Relaxed structures: R-3m Bi2GeTe4(0001) on Fd-3m Si(110)

5 cells of Bi2GeTe4(0001) on 4 of Si(110), with [10-10] along [1-10]; the film is strained by +2.4% and +0.3% in the plane and −0.8% along its normal. The learned potential PET-MAD placed the film on the substrate, for up to three pairs of terminations. DFT then relaxed up to 6 Å on each side of the interface, with the rest of the substrate held and the rest of the film rigid, and the same atoms of each slab alone.

The interface (20 Bi, 10 Ge, 8 H, 96 Si and 40 Te atoms), relaxed in r2SCAN+rVV10:
174
Lattice="-7.6806 0 0 -3.8403 -10.862 0 0 0 64" pbc="T T F"
H -7.673 -8.639 7.23
H -3.832 -8.639 7.23
H -9.589 -6.282 7.23
H -5.749 -6.282 7.23
H -7.673 -3.208 7.23
H -3.832 -3.208 7.23
H -5.749 -0.851 7.23
H -1.909 -0.851 7.23
Si -9.593 -10.842 8.445
Si -5.753 -10.842 8.445
Si -7.672 -9.507 8.447
Si -3.832 -9.507 8.447
Si -5.753 -5.411 8.445
Si -1.913 -5.411 8.445
Si -7.672 -4.076 8.447
Si -3.832 -4.076 8.447
Si -7.675 -8.139 10.346
Si -3.834 -8.139 10.346
Si -9.594 -6.785 10.345
Si -5.754 -6.785 10.345
Si -7.675 -2.708 10.346
Si -3.835 -2.708 10.346
Si -5.754 -1.354 10.345
Si -1.913 -1.354 10.345
Si -9.598 -10.858 12.26
Si -5.758 -10.858 12.26
Si -7.677 -9.503 12.258
Si -3.836 -9.503 12.258
Si -9.598 -5.427 12.26
Si -5.758 -5.427 12.26
Si -7.677 -4.072 12.258
Si -3.836 -4.072 12.258
Si -7.681 -8.146 14.173
Si -3.84 -8.146 14.173
Si -9.601 -6.789 14.173
Si -5.76 -6.789 14.173
Si -7.681 -2.716 14.173
Si -3.84 -2.716 14.173
Si -5.76 -1.358 14.173
Si -1.92 -1.358 14.173
Si -7.681 -9.504 16.093
Si -3.84 -9.504 16.093
Si -5.76 -5.431 16.093
Si -1.92 -5.431 16.093
Si -7.681 -4.073 16.093
Si -3.84 -4.073 16.093
Si -5.76 0 16.093
Si -1.92 0 16.093
Si -7.681 -8.146 18.013
Si -3.84 -8.146 18.013
Si -9.601 -6.789 18.013
Si -5.76 -6.789 18.013
Si -7.681 -2.716 18.013
Si -3.84 -2.716 18.013
Si -5.76 -1.358 18.013
Si -1.92 -1.358 18.013
Si -7.681 -9.504 19.934
Si -3.84 -9.504 19.934
Si -5.76 -5.431 19.934
Si -1.92 -5.431 19.934
Si -7.681 -4.073 19.934
Si -3.84 -4.073 19.934
Si -5.76 0 19.934
Si -1.92 0 19.934
Si -7.681 -8.146 21.854
Si -3.84 -8.146 21.854
Si -9.601 -6.789 21.854
Si -5.76 -6.789 21.854
Si -7.681 -2.716 21.854
Si -3.84 -2.716 21.854
Si -5.76 -1.358 21.854
Si -1.92 -1.358 21.854
Si -7.681 -9.504 23.774
Si -3.84 -9.504 23.774
Si -5.76 -5.431 23.774
Si -1.92 -5.431 23.774
Si -7.681 -4.073 23.774
Si -3.84 -4.073 23.774
Si -5.76 0 23.774
Si -1.92 0 23.774
Si -3.833 -8.039 25.581
Si -5.757 -1.44 25.638
Si -7.688 -8.076 25.681
Si -5.759 -6.718 25.738
Si -1.926 -1.431 25.652
Si -9.604 -6.703 25.768
Si -7.685 -2.791 25.768
Si -3.838 -2.788 25.754
Si -3.845 -9.516 27.325
Si -5.751 -10.832 27.452
Si -7.696 -9.532 27.5
Si -5.771 -0.007 27.452
Si -5.736 -5.443 27.762
Si -1.945 -5.416 27.82
Si -7.682 -4.116 27.786
Si -3.849 -3.984 27.834
Si -3.836 -8.285 29.266
Si -5.875 -1.232 29.429
Si -7.679 -8.356 29.516
Si -1.737 -1.088 29.465
Si -9.609 -7.017 29.624
Si -5.783 -6.989 29.574
Si -7.701 -2.662 29.646
Si -3.766 -2.335 29.648
Te -11.261 -10.353 30.748
Te -7.33 -9.883 31.532
Te -6.2 -5.769 31.737
Te -3.16 -3.24 31.914
Te -10.177 -7.108 32.13
Bi -7.663 -2.868 32.44
Bi -5.121 -1.237 33.437
Bi -0.454 -0.022 33.611
Bi -7.772 -7.689 33.815
Bi -4.05 -5.372 34.136
Te -9.127 -5.392 35.775
Te -5.322 -3.12 35.806
Te -9.069 -9.621 35.898
Te -5.255 -7.543 35.858
Te -1.513 -1.052 36.123
Ge -6.606 -9.712 37.504
Ge -2.766 -7.54 37.504
Ge -6.606 -5.367 37.504
Ge -2.766 -3.195 37.504
Ge -6.606 -1.022 37.504
Te -4.043 -9.711 39.144
Te -7.884 -7.539 39.144
Te -4.043 -5.366 39.144
Te -7.884 -3.194 39.144
Te -4.043 -1.022 39.144
Bi -9.175 -9.713 41.214
Bi -5.334 -7.54 41.214
Bi -9.175 -5.368 41.214
Bi -5.334 -3.195 41.214
Bi -1.494 -1.023 41.214
Te -6.624 -9.711 42.93
Te -2.783 -7.538 42.93
Te -6.624 -5.366 42.93
Te -2.783 -3.193 42.93
Te -6.624 -1.021 42.93
Te -4.017 -9.712 46.057
Te -7.857 -7.539 46.057
Te -4.017 -5.367 46.057
Te -7.857 -3.195 46.057
Te -4.017 -1.022 46.057
Bi -9.154 -9.711 47.776
Bi -5.314 -7.539 47.776
Bi -9.154 -5.367 47.776
Bi -5.314 -3.194 47.776
Bi -1.474 -1.022 47.776
Te -6.597 -9.71 49.845
Te -2.757 -7.538 49.845
Te -6.597 -5.366 49.845
Te -2.757 -3.193 49.845
Te -6.597 -1.021 49.845
Ge -4.046 -9.712 51.489
Ge -7.886 -7.54 51.489
Ge -4.046 -5.367 51.489
Ge -7.886 -3.195 51.489
Ge -4.046 -1.022 51.489
Te -9.188 -9.709 53.119
Te -5.347 -7.536 53.119
Te -9.188 -5.364 53.119
Te -5.347 -3.192 53.119
Te -1.507 -1.019 53.119
Bi -6.654 -9.711 55.2
Bi -2.814 -7.538 55.2
Bi -6.654 -5.366 55.2
Bi -2.814 -3.193 55.2
Bi -6.654 -1.021 55.2
Te -4.109 -9.709 56.908
Te -7.95 -7.536 56.908
Te -4.109 -5.364 56.908
Te -7.95 -3.192 56.908
Te -4.109 -1.019 56.908

The strained slab of R-3m Bi2GeTe4(0001) alone (20 Bi, 10 Ge and 40 Te atoms), relaxed in r2SCAN+rVV10:
70
Lattice="-7.6806 0 0 -3.8403 -10.862 0 0 0 38.4" pbc="T T F"
Te -7.173 -9.071 6.786
Te -3.333 -6.899 6.786
Te -7.173 -4.726 6.786
Te -3.333 -2.554 6.786
Te -7.173 -0.382 6.786
Bi -4.633 -9.069 8.499
Bi -8.474 -6.896 8.499
Bi -4.633 -4.724 8.499
Bi -8.474 -2.551 8.499
Bi -4.633 -0.379 8.499
Te -9.772 -9.071 10.584
Te -5.931 -6.899 10.584
Te -2.091 -4.726 10.584
Te -5.931 -2.554 10.584
Te -2.091 -0.381 10.584
Ge -7.242 -9.074 12.209
Ge -3.402 -6.901 12.209
Ge -7.242 -4.729 12.209
Ge -3.402 -2.557 12.209
Ge -7.242 -0.384 12.209
Te -4.68 -9.073 13.849
Te -8.52 -6.901 13.849
Te -4.68 -4.728 13.849
Te -8.52 -2.556 13.849
Te -4.68 -0.383 13.849
Bi -9.811 -9.074 15.919
Bi -5.971 -6.902 15.919
Bi -2.13 -4.729 15.919
Bi -5.971 -2.557 15.919
Bi -2.13 -0.385 15.919
Te -7.26 -9.072 17.636
Te -3.42 -6.9 17.636
Te -7.26 -4.728 17.636
Te -3.42 -2.555 17.636
Te -7.26 -0.383 17.636
Te -4.653 -9.073 20.762
Te -8.494 -6.901 20.762
Te -4.653 -4.729 20.762
Te -8.494 -2.556 20.762
Te -4.653 -0.384 20.762
Bi -9.791 -9.073 22.481
Bi -5.95 -6.901 22.481
Bi -2.11 -4.728 22.481
Bi -5.95 -2.556 22.481
Bi -2.11 -0.384 22.481
Te -7.233 -9.072 24.55
Te -3.393 -6.9 24.55
Te -7.233 -4.727 24.55
Te -3.393 -2.555 24.55
Te -7.233 -0.383 24.55
Ge -4.682 -9.074 26.195
Ge -8.522 -6.901 26.195
Ge -4.682 -4.729 26.195
Ge -8.522 -2.557 26.195
Ge -4.682 -0.384 26.195
Te -9.824 -9.071 27.824
Te -5.984 -6.898 27.824
Te -2.143 -4.726 27.824
Te -5.984 -2.553 27.824
Te -2.143 -0.381 27.824
Bi -7.291 -9.072 29.905
Bi -3.45 -6.9 29.905
Bi -7.291 -4.728 29.905
Bi -3.45 -2.555 29.905
Bi -7.291 -0.383 29.905
Te -4.746 -9.07 31.614
Te -8.586 -6.898 31.614
Te -4.746 -4.726 31.614
Te -0.905 -2.553 31.614
Te -4.746 -0.381 31.614
